Relaxed point defects in MgPb4Se5 (C2/m)

Each is one defect in a periodic cell, named by the atoms that it adds and removes. Nearby atoms may have rearranged, and its site needn't be the most stable one. Unless it was free, the lattice is the bulk crystal's, which may come from another functional.

Se in place of one Mg atom (Mg4Pb20Se26, charge -3, atomic moments summing to 0.6 μB), relaxed in r2SCAN+rVV10:
50
Lattice="-5.1836 0 9.095 -7.0803 10.592 0.0064 -7.0803 -10.592 0.0064" pbc="T T T"
Mg -7.082 -2.114 0.02
Mg -7.083 2.117 0.017
Se -9.135 -7.971 0.76
Se -8.75 -4.184 0.793
Se -8.79 0.003 0.796
Se -8.747 4.195 0.792
Se -9.141 7.972 0.757
Se -14.441 -0.016 1.259
Pb -10.872 -2.123 1.73
Pb -3.5 -0.001 1.681
Pb -10.865 2.132 1.731
Pb -3.959 -4.384 1.773
Pb -3.958 4.383 1.774
Se -6.007 -6.547 2.428
Se -5.809 -2.113 2.438
Se -5.809 2.112 2.435
Se -6.004 6.552 2.422
Se -12.375 0.012 3.065
Pb -7.735 -8.659 3.34
Pb -7.733 8.656 3.348
Pb -7.671 -4.264 3.548
Pb -7.668 4.267 3.548
Pb -7.619 0.001 3.641
Se -9.71 -6.352 4.51
Se -9.628 -2.18 4.469
Se -9.62 2.184 4.474
Se -9.712 6.348 4.507
Se -2.705 0.002 4.627
Pb -11.662 -4.22 5.442
Pb -11.662 4.22 5.44
Pb -4.574 -2.106 5.517
Pb -4.573 2.106 5.522
Pb -11.512 0.001 5.732
Se -13.503 -6.344 6.531
Se -6.543 -0.002 6.469
Se -13.501 6.345 6.528
Se -13.459 -2.069 6.652
Se -13.464 2.07 6.65
Pb -8.492 -6.412 7.28
Pb -8.418 -2.155 7.27
Pb -15.554 0.001 7.346
Pb -8.416 2.155 7.271
Pb -8.491 6.412 7.279
Se -10.514 -8.345 8.21
Se -10.625 -4.285 8.203
Se -10.621 4.281 8.204
Se -10.515 8.343 8.206
Se -10.446 -0.002 8.467
Mg -12.303 -6.323 9.016
Mg -12.302 6.327 9.013

Se in place of one Pb atom (Mg5Pb19Se26, charge +2), relaxed in r2SCAN+rVV10:
50
Lattice="-5.1836 0 9.095 -7.0803 10.592 0.0064 -7.0803 -10.592 0.0064" pbc="T T T"
Mg -7.186 -2.162 0.019
Mg -14.145 -0.005 0.028
Mg -7.176 2.171 0.024
Se -8.76 -8.466 0.846
Se -8.797 -4.224 0.807
Se -8.857 0 0.821
Se -8.8 4.226 0.808
Se -8.76 8.464 0.842
Pb -3.835 -4.214 1.762
Pb -10.961 -2.084 1.812
Pb -3.709 -0.003 1.825
Pb -10.97 2.081 1.813
Pb -3.831 4.215 1.764
Se -5.869 -2.083 2.359
Se -5.86 2.085 2.363
Se -5.911 -6.29 2.474
Se -12.944 -0.004 2.476
Se -5.916 6.28 2.478
Pb -7.696 -4.205 3.557
Pb -14.746 -2.128 3.603
Pb -7.681 -0.004 3.614
Pb -14.743 2.126 3.603
Pb -7.689 4.211 3.552
Se -9.645 -6.336 4.533
Se -2.64 -0.003 4.453
Se -9.648 6.329 4.53
Se -9.858 -1.924 4.676
Se -9.89 1.887 4.696
Pb -11.625 -8.451 5.504
Pb -11.61 -4.251 5.473
Pb -11.613 4.254 5.471
Pb -11.626 8.447 5.503
Se -11.541 0.011 5.845
Se -13.502 -6.355 6.624
Se -13.343 -2.003 6.583
Se -6.388 -0.004 6.614
Se -13.351 2.007 6.591
Se -13.507 6.348 6.625
Pb -8.449 -6.378 7.294
Pb -8.334 -2.165 7.33
Pb -15.504 -0.008 7.338
Pb -8.327 2.164 7.334
Pb -8.448 6.372 7.296
Se -10.693 -0.004 8.073
Se -10.541 -8.483 8.25
Se -10.479 -4.349 8.215
Se -10.483 4.337 8.216
Se -10.544 8.469 8.246
Mg -12.262 -6.339 9.086
Mg -12.266 6.334 9.087

Se in place of one Pb atom (Mg5Pb19Se26, charge +1, atomic moments summing to 0.7 μB), relaxed in r2SCAN+rVV10:
50
Lattice="-5.1836 0 9.095 -7.0803 10.592 0.0064 -7.0803 -10.592 0.0064" pbc="T T T"
Mg -7.148 -2.188 0.01
Mg -14.145 -0.017 0.017
Mg -7.198 2.209 0.008
Se -8.77 -8.464 0.85
Se -8.801 -4.257 0.809
Se -8.819 -0.058 0.802
Se -8.793 4.254 0.842
Se -8.774 8.477 0.83
Pb -3.848 -4.223 1.756
Pb -10.928 -2.109 1.796
Pb -3.72 0.001 1.83
Pb -10.966 2.057 1.815
Pb -3.825 4.206 1.772
Se -5.825 -6.386 2.422
Se -5.863 -2.077 2.415
Se -5.865 2.093 2.366
Se -12.945 -0.036 2.455
Se -5.917 6.279 2.493
Pb -7.678 -4.246 3.571
Pb -14.747 -2.132 3.596
Pb -7.71 -0.023 3.613
Pb -14.701 2.112 3.629
Pb -7.69 4.211 3.558
Se -9.648 -6.368 4.541
Se -9.561 -2.222 4.483
Se -2.628 -0.003 4.457
Se -9.673 6.321 4.53
Se -9.926 1.847 4.723
Pb -11.627 -8.458 5.494
Pb -11.572 -4.212 5.482
Pb -11.646 4.214 5.486
Pb -11.632 8.441 5.508
Se -11.5 -0.045 5.877
Se -13.322 -1.944 6.541
Se -13.481 -6.339 6.616
Se -6.4 -0.002 6.612
Se -13.52 6.372 6.645
Se -13.6 2.24 6.678
Pb -8.468 -6.342 7.331
Pb -8.386 -2.158 7.294
Pb -15.47 0.033 7.331
Pb -8.328 2.172 7.326
Pb -8.449 6.386 7.297
Se -10.733 0.112 8.107
Se -10.563 -8.487 8.244
Se -10.483 4.352 8.206
Se -10.553 8.454 8.242
Se -10.603 -4.177 8.265
Mg -12.255 -6.338 9.082
Mg -12.258 6.359 9.089

Mg in place of one Se atom (Mg6Pb20Se24, charge +2), relaxed in r2SCAN+rVV10:
50
Lattice="-5.1836 0 9.095 -7.0803 10.592 0.0064 -7.0803 -10.592 0.0064" pbc="T T T"
Mg -7.046 -2.908 0.131
Mg -7.053 2.883 0.139
Se -8.826 0.013 0.84
Se -8.751 -8.527 0.868
Se -8.861 -4.463 0.916
Se -8.85 4.461 0.909
Se -8.754 8.535 0.871
Pb -3.918 0.006 1.423
Pb -10.84 -2.162 1.7
Pb -10.837 2.169 1.705
Pb -3.846 4.169 1.848
Pb -10.917 6.417 1.847
Se -5.9 -2.093 2.336
Se -5.842 -6.372 2.44
Se -5.897 2.099 2.35
Se -5.839 6.375 2.437
Se -12.829 0.003 2.491
Pb -14.781 -2.091 3.555
Pb -7.656 0.006 3.565
Pb -14.78 2.091 3.56
Pb -7.639 -4.319 3.665
Pb -7.637 4.317 3.661
Se -2.672 0 4.41
Se -9.609 -2.157 4.507
Se -9.607 2.157 4.51
Se -9.633 -6.378 4.572
Se -9.638 6.379 4.572
Pb -11.386 0.004 5.154
Pb -11.594 -4.268 5.505
Pb -4.556 -2.091 5.458
Pb -4.56 2.095 5.454
Pb -11.587 4.261 5.499
Se -6.445 0.001 6.62
Se -13.514 -6.37 6.667
Se -13.502 6.365 6.667
Se -13.163 -2.034 6.904
Se -13.17 2.032 6.891
Pb -15.409 -4.176 7.313
Pb -8.481 -2.052 7.313
Pb -15.541 -0.004 7.256
Pb -8.495 2.047 7.314
Pb -15.402 4.17 7.314
Se -10.536 -8.561 8.218
Se -10.414 -4.451 8.215
Mg -11.95 -0.005 8.209
Se -10.414 4.429 8.214
Se -10.541 8.553 8.215
Mg -5.171 0 9.042
Mg -12.232 -6.512 9.08
Mg -12.233 6.508 9.085

Mg in place of one Se atom (Mg6Pb20Se24, charge +4), loosely relaxed in r2SCAN+rVV10:
50
Lattice="-5.1836 0 9.095 -7.0803 10.592 0.0064 -7.0803 -10.592 0.0064" pbc="T T T"
Mg -7.062 -6.49 0.026
Mg -7.06 6.489 0.028
Mg -6.963 -3.026 0.071
Mg -6.962 3.027 0.068
Se -8.667 -8.516 0.913
Se -8.848 -4.459 0.921
Se -8.846 4.46 0.921
Se -8.666 8.517 0.913
Se -9.132 -0.002 0.991
Pb -10.86 -2.257 1.731
Pb -3.719 0 1.695
Pb -10.86 2.256 1.729
Pb -3.812 -4.15 1.81
Pb -3.811 4.15 1.812
Se -5.898 -2.039 2.199
Se -5.901 2.038 2.196
Se -5.84 -6.332 2.477
Se -12.808 0.001 2.5
Se -5.842 6.331 2.476
Pb -7.634 -0.001 3.535
Pb -7.613 -4.273 3.619
Pb -14.69 -2.117 3.588
Pb -14.691 2.116 3.589
Pb -7.611 4.272 3.618
Se -2.696 0 4.365
Se -9.604 -2.182 4.533
Se -9.603 2.178 4.531
Se -9.609 -6.384 4.563
Se -9.609 6.383 4.563
Pb -11.489 -0.001 5.052
Pb -11.501 -4.283 5.439
Pb -4.598 -2.125 5.427
Pb -4.598 2.124 5.43
Pb -11.501 4.279 5.438
Se -6.454 -0.002 6.604
Se -13.584 -6.447 6.713
Se -13.578 6.44 6.714
Se -13.025 -2.043 6.92
Se -13.03 2.044 6.917
Pb -15.389 -4.115 7.318
Pb -8.37 -2.143 7.337
Pb -15.791 -0.003 7.283
Pb -8.376 2.14 7.34
Pb -15.39 4.115 7.319
Se -10.556 -8.57 8.171
Se -10.367 -4.583 8.182
Se -10.36 4.577 8.182
Se -10.555 8.564 8.17
Mg -12.67 0.002 8.276
Mg -5.208 0 9.028

Mg in place of one Se atom (Mg6Pb20Se24, charge -2), loosely relaxed in r2SCAN+rVV10:
50
Lattice="-5.1836 0 9.095 -7.0803 10.592 0.0064 -7.0803 -10.592 0.0064" pbc="T T T"
Mg -7.001 2.686 0.009
Mg -7.074 -3.24 0.072
Se -8.792 4.46 0.846
Se -8.651 -8.507 0.896
Se -8.967 -4.557 0.91
Se -8.654 8.513 0.876
Se -8.909 0.203 0.953
Pb -3.781 0.035 1.527
Pb -10.841 -2.109 1.728
Pb -3.866 4.028 1.719
Pb -3.78 -4.119 1.769
Pb -10.851 2.286 1.769
Se -6.03 -1.997 2.043
Se -12.823 0.02 2.227
Se -5.833 -6.216 2.399
Se -5.973 2.109 2.427
Se -5.732 6.357 2.456
Pb -14.603 2.077 3.518
Pb -14.595 -2.012 3.554
Pb -7.687 -4.206 3.707
Pb -7.781 0.097 3.709
Pb -7.654 4.247 3.691
Se -9.689 2.217 4.412
Se -9.599 -6.34 4.475
Se -9.695 -2.111 4.457
Se -9.545 6.423 4.499
Se -16.534 0.031 4.561
Pb -4.527 -2.008 5.442
Pb -11.629 -4.307 5.471
Pb -4.566 2.108 5.455
Pb -11.599 4.353 5.518
Pb -11.531 0.029 5.572
Se -13.446 6.427 6.51
Se -13.423 -6.364 6.614
Se -6.281 -0.003 6.554
Se -13.331 2.18 6.756
Se -13.18 -2.039 7.097
Pb -15.349 4.216 7.242
Pb -15.438 -4.244 7.289
Pb -15.452 0.074 7.313
Pb -8.515 -1.794 7.363
Pb -9.594 1.107 7.796
Se -10.496 -8.463 8.106
Se -10.323 -4.426 8.149
Se -10.499 8.528 8.09
Se -10.551 4.601 8.237
Mg -11.829 -0.354 8.938
Mg -12.199 -10.529 8.98
Mg -12.239 -6.58 9.046
Mg -12.215 6.507 9.06

Mg in place of one Se atom (Mg6Pb20Se24, charge -4), loosely relaxed in r2SCAN+rVV10:
50
Lattice="-5.1836 0 9.095 -7.0803 10.592 0.0064 -7.0803 -10.592 0.0064" pbc="T T T"
Mg -6.44 0.027 0.585
Se -8.997 -4.562 0.844
Se -8.828 4.636 0.757
Se -8.145 8.653 0.821
Se -8.561 -8.518 0.862
Se -8.97 0.143 0.949
Pb -3.92 -3.766 1.49
Pb -3.61 -0.552 1.504
Pb -3.841 3.867 1.614
Pb -10.84 -2.138 1.757
Pb -10.828 2.362 1.801
Se -6.299 -2.066 2.22
Se -12.642 0.118 2.327
Se -6.114 2.057 2.319
Se -5.686 6.251 2.442
Se -5.85 -6.208 2.515
Pb -14.571 2.119 3.492
Pb -14.474 -2.031 3.59
Pb -7.817 -4.265 3.66
Pb -7.698 4.232 3.679
Pb -7.912 0.049 3.925
Se -9.502 6.493 4.348
Se -9.673 -6.42 4.428
Se -9.833 -2.151 4.49
Se -9.75 2.249 4.48
Se -16.466 0.004 4.567
Pb -11.711 -4.423 5.42
Pb -4.483 -1.965 5.383
Pb -4.555 2.003 5.433
Pb -11.61 4.466 5.375
Pb -11.465 0 5.813
Se -6.441 4.09 6.501
Se -13.428 6.497 6.459
Se -6.284 -0.038 6.562
Se -13.335 2.286 6.704
Se -13.308 -2.128 6.841
Pb -8.37 6.328 7.138
Pb -15.342 4.343 7.222
Pb -15.382 0.075 7.289
Pb -8.607 -2.008 7.728
Pb -9.442 1.025 7.953
Se -10.354 8.532 7.997
Se -10.451 -8.454 8.064
Se -10.677 -4.608 8.217
Se -10.514 4.573 8.175
Mg -19.088 0.133 8.998
Mg -12.293 2.893 9.019
Mg -12.122 6.489 9.003
Mg -12.296 -6.547 9.055
Mg -12.435 -2.978 9.077

Mg in place of one Se atom (Mg6Pb20Se24, charge +3, atomic moments summing to 0.4 μB), relaxed in r2SCAN+rVV10:
50
Lattice="-5.1836 0 9.095 -7.0803 10.592 0.0064 -7.0803 -10.592 0.0064" pbc="T T T"
Mg -7.013 -2.952 0.108
Mg -7.015 2.946 0.11
Se -8.704 -8.526 0.878
Se -8.853 -4.459 0.917
Se -8.961 0.003 0.861
Se -8.851 4.461 0.914
Se -8.705 8.53 0.878
Pb -3.821 0.003 1.579
Pb -10.856 -2.207 1.718
Pb -10.857 2.21 1.717
Pb -3.832 -4.164 1.837
Pb -3.832 4.162 1.838
Se -5.914 -2.078 2.3
Se -5.917 2.077 2.308
Se -5.839 -6.348 2.455
Se -12.806 0.002 2.53
Se -5.838 6.35 2.453
Pb -7.636 -4.308 3.644
Pb -14.747 -2.105 3.567
Pb -7.666 -0.001 3.561
Pb -14.748 2.106 3.567
Pb -7.635 4.308 3.642
Se -2.705 0 4.338
Se -9.612 -2.171 4.521
Se -9.612 2.169 4.519
Se -9.631 -6.379 4.572
Se -9.634 6.379 4.571
Pb -11.436 0 5.116
Pb -4.558 -2.108 5.443
Pb -4.559 2.107 5.444
Pb -11.548 -4.261 5.473
Pb -11.548 4.259 5.472
Se -6.442 -0.002 6.594
Se -13.54 -6.408 6.688
Se -13.533 6.403 6.689
Se -13.141 -2.035 6.906
Se -13.145 2.033 6.9
Pb -15.412 -4.146 7.315
Pb -8.405 -2.124 7.316
Pb -15.617 -0.001 7.268
Pb -8.413 2.118 7.322
Pb -15.408 4.141 7.316
Se -10.535 -8.57 8.198
Se -10.401 -4.498 8.204
Mg -12.24 0 8.236
Se -10.395 4.485 8.204
Se -10.537 8.565 8.199
Mg -5.177 0.001 9.027
Mg -12.223 -6.508 9.097
Mg -12.222 6.504 9.099

Mg in place of one Se atom (Mg6Pb20Se24, charge -1, atomic moments summing to 0.4 μB), relaxed in r2SCAN+rVV10:
50
Lattice="-5.1836 0 9.095 -7.0803 10.592 0.0064 -7.0803 -10.592 0.0064" pbc="T T T"
Mg -7.056 -3.25 0.056
Mg -7.128 2.716 0.131
Se -8.678 -8.516 0.939
Se -8.96 -4.543 0.916
Se -8.843 0.252 0.919
Se -8.828 4.515 0.876
Se -8.695 8.526 0.874
Pb -3.78 0.056 1.554
Pb -10.833 -2.097 1.71
Pb -3.804 -4.086 1.794
Pb -10.868 2.28 1.75
Pb -3.858 4.064 1.757
Se -6.031 -1.976 2.015
Se -12.829 0.018 2.227
Se -5.846 -6.226 2.368
Se -5.946 2.115 2.414
Se -5.736 6.394 2.427
Pb -14.617 -2.003 3.541
Pb -14.598 2.069 3.539
Pb -7.681 -4.232 3.679
Pb -7.763 0.095 3.671
Pb -7.666 4.29 3.689
Se -9.684 2.24 4.385
Se -9.589 -6.341 4.496
Se -9.66 -2.114 4.451
Se -9.583 6.438 4.524
Se -16.566 0.036 4.564
Pb -11.629 -4.3 5.468
Pb -4.56 -1.988 5.467
Pb -11.488 0.025 5.524
Pb -4.571 2.096 5.467
Pb -11.607 4.328 5.516
Se -13.423 -6.346 6.623
Se -6.353 0.024 6.593
Se -13.479 6.426 6.566
Se -13.249 2.119 6.841
Se -13.149 -2.035 7.084
Pb -15.456 -4.267 7.308
Pb -8.537 -1.91 7.329
Pb -15.438 0.045 7.306
Pb -15.354 4.177 7.258
Pb -9.423 1.199 7.687
Se -10.512 -8.48 8.108
Se -10.271 -4.4 8.122
Se -10.522 8.513 8.099
Se -10.537 4.492 8.229
Mg -11.77 -0.354 8.846
Mg -12.218 -10.553 8.992
Mg -12.273 -6.624 9.051
Mg -12.21 6.485 9.056

Pb in place of one Se atom (Mg5Pb21Se24, charge -2), relaxed in r2SCAN+rVV10:
50
Lattice="-5.1836 0 9.095 -7.0803 10.592 0.0064 -7.0803 -10.592 0.0064" pbc="T T T"
Se -8.73 -8.445 0.825
Se -8.728 8.455 0.82
Se -8.767 -4.238 0.857
Se -8.735 0.003 0.945
Se -8.77 4.242 0.858
Pb -10.899 -6.361 1.765
Pb -10.913 -2.111 1.763
Pb -3.794 0 1.766
Pb -10.913 2.113 1.762
Pb -10.9 6.364 1.766
Se -5.774 -6.291 2.43
Se -5.851 -2.115 2.393
Se -12.926 0.001 2.412
Se -5.849 2.118 2.399
Se -5.778 6.294 2.433
Pb -7.662 -4.231 3.606
Pb -14.79 -2.109 3.605
Pb -7.633 0.001 3.592
Pb -14.791 2.111 3.61
Pb -7.664 4.233 3.605
Se -9.668 -6.302 4.547
Se -9.666 -2.114 4.548
Pb -2.59 0.001 4.54
Se -9.668 2.115 4.55
Se -9.667 6.304 4.55
Pb -11.67 -4.232 5.492
Pb -4.545 -2.108 5.493
Pb -11.701 0 5.501
Pb -4.546 2.109 5.495
Pb -11.671 4.232 5.492
Se -13.559 -6.293 6.665
Se -13.487 -2.117 6.695
Se -6.41 0.001 6.685
Se -13.485 2.115 6.7
Se -13.563 6.29 6.668
Pb -8.437 -6.363 7.332
Pb -8.423 -2.113 7.335
Pb -15.544 -0.001 7.327
Pb -8.422 2.112 7.336
Pb -8.436 6.362 7.333
Se -10.566 -4.242 8.238
Se -10.604 -0.001 8.15
Se -10.569 4.241 8.24
Se -10.608 -8.455 8.277
Se -10.605 8.448 8.273
Mg -12.261 -10.59 9.097
Mg -12.261 -6.339 9.097
Mg -12.262 -2.103 9.093
Mg -12.259 2.105 9.097
Mg -12.26 6.339 9.096

Pb in place of one Se atom (Mg5Pb21Se24, charge -1, atomic moments summing to 0.6 μB), loosely relaxed in r2SCAN+rVV10:
50
Lattice="-5.1836 0 9.095 -7.0803 10.592 0.0064 -7.0803 -10.592 0.0064" pbc="T T T"
Se -8.749 -8.478 0.833
Se -8.774 -4.241 0.85
Se -8.749 8.482 0.825
Se -8.773 0.004 0.859
Se -8.777 4.245 0.852
Pb -3.881 -0.007 1.747
Pb -10.894 -6.37 1.765
Pb -10.938 -2.126 1.762
Pb -10.934 2.127 1.765
Pb -10.893 6.371 1.765
Se -5.793 -6.29 2.431
Se -5.865 -2.107 2.414
Se -5.863 2.109 2.419
Se -5.791 6.291 2.43
Se -12.918 0 2.463
Pb -7.686 -4.238 3.605
Pb -14.78 -2.129 3.631
Pb -7.676 0.002 3.609
Pb -14.773 2.133 3.644
Pb -7.683 4.24 3.605
Se -9.665 -6.292 4.548
Se -9.668 -2.112 4.548
Pb -2.59 0.001 4.541
Se -9.667 2.113 4.549
Se -9.67 6.293 4.551
Pb -11.651 -4.237 5.492
Pb -4.563 -2.132 5.456
Pb -11.661 -0.001 5.483
Pb -4.554 2.129 5.467
Pb -11.649 4.239 5.493
Se -6.418 0.001 6.634
Se -13.544 -6.289 6.668
Se -13.474 -2.108 6.676
Se -13.472 2.108 6.681
Se -13.543 6.29 6.668
Pb -8.443 -6.371 7.334
Pb -8.401 -2.125 7.332
Pb -15.458 0.008 7.344
Pb -8.397 2.128 7.336
Pb -8.442 6.371 7.333
Se -10.559 -4.244 8.246
Se -10.565 -0.002 8.235
Se -10.561 4.242 8.247
Se -10.587 -8.481 8.272
Se -10.587 8.48 8.265
Mg -12.261 -6.358 9.098
Mg -12.262 -2.137 9.093
Mg -5.18 0.001 9.09
Mg -12.259 2.139 9.098
Mg -12.257 6.358 9.097

One Mg vacancy (Mg9Pb40Se50, charge -2), relaxed in r2SCAN+rVV10:
99
Lattice="1.8967 10.592 9.0886 -1.8967 10.592 -9.0886 -14.1606 0 0.0128" pbc="T T T"
Se -10.648 10.592 -8.218
Pb -5.619 10.592 -7.375
Se -7.676 8.49 -6.607
Se -7.676 12.694 -6.607
Se -14.701 10.592 -6.395
Pb -2.51 8.489 -5.54
Pb -9.555 10.592 -5.498
Pb -2.51 12.695 -5.541
Se -4.455 10.592 -4.614
Se -4.488 6.346 -4.524
Se -11.545 8.46 -4.534
Se -11.545 12.724 -4.534
Se -4.488 14.838 -4.524
Pb -13.538 10.592 -3.655
Pb -6.496 4.245 -3.583
Pb -13.544 6.361 -3.605
Pb -6.466 8.472 -3.605
Pb -6.466 12.712 -3.605
Pb -13.544 14.823 -3.605
Pb -6.496 16.939 -3.583
Se -1.291 4.259 -2.505
Se -8.305 6.415 -2.51
Se -1.273 8.473 -2.511
Se -8.35 10.592 -2.48
Se -1.273 12.711 -2.511
Se -8.305 14.769 -2.51
Se -1.291 16.925 -2.505
Pb -3.268 6.366 -1.757
Pb -10.343 8.482 -1.75
Pb -3.248 10.592 -1.762
Pb -10.343 12.702 -1.75
Pb -3.268 14.818 -1.757
Pb -3.23 2.11 -1.738
Pb -10.399 4.222 -1.732
Pb -10.399 16.961 -1.732
Pb -3.23 19.074 -1.738
Se -12.412 2.287 -0.848
Se -5.414 4.24 -0.843
Se -12.495 6.397 -0.836
Se -5.411 8.483 -0.846
Se -12.446 10.592 -0.767
Se -5.411 12.701 -0.846
Se -12.495 14.787 -0.836
Se -5.415 16.945 -0.843
Se -12.412 18.897 -0.848
Mg -7.08 2.121 0.007
Mg 0 4.267 0.001
Mg -7.08 6.363 0.007
Mg 0 8.507 0.001
Mg -7.08 10.592 0.007
Mg 0 12.678 0.001
Mg -7.08 14.821 0.007
Mg 0 16.917 0.001
Mg -7.08 19.063 0.007
Se -1.665 6.397 0.849
Se -1.714 10.592 0.781
Se -1.665 14.787 0.849
Se -1.749 2.287 0.862
Se -8.746 4.24 0.857
Se -8.75 8.483 0.859
Se -8.75 12.701 0.859
Se -8.746 16.944 0.857
Se -1.749 18.897 0.862
Pb -3.762 4.223 1.745
Pb -3.762 16.962 1.745
Pb -10.931 2.11 1.751
Pb -10.893 6.366 1.77
Pb -3.818 8.482 1.764
Pb -10.913 10.592 1.776
Pb -3.818 12.702 1.764
Pb -10.893 14.818 1.77
Pb -10.931 19.074 1.751
Se -12.87 4.259 2.519
Se -5.856 6.415 2.523
Se -12.887 8.473 2.525
Se -5.811 10.592 2.493
Se -12.887 12.711 2.525
Se -5.856 14.769 2.523
Se -12.87 16.926 2.519
Pb -7.665 4.245 3.596
Pb -0.617 6.361 3.619
Pb -7.695 8.473 3.618
Pb -7.695 12.711 3.618
Pb -0.617 14.823 3.619
Pb -7.665 16.94 3.596
Pb -0.622 10.592 3.669
Se -9.673 6.346 4.537
Se -2.616 8.46 4.548
Se -2.616 12.724 4.548
Se -9.673 14.838 4.537
Se -9.706 10.592 4.628
Pb -4.606 10.592 5.512
Pb -11.651 8.49 5.554
Pb -11.651 12.695 5.554
Se 0.539 10.592 6.409
Se -6.485 8.49 6.621
Se -6.485 12.694 6.621
Pb -8.542 10.592 7.389
Se -3.513 10.592 8.232
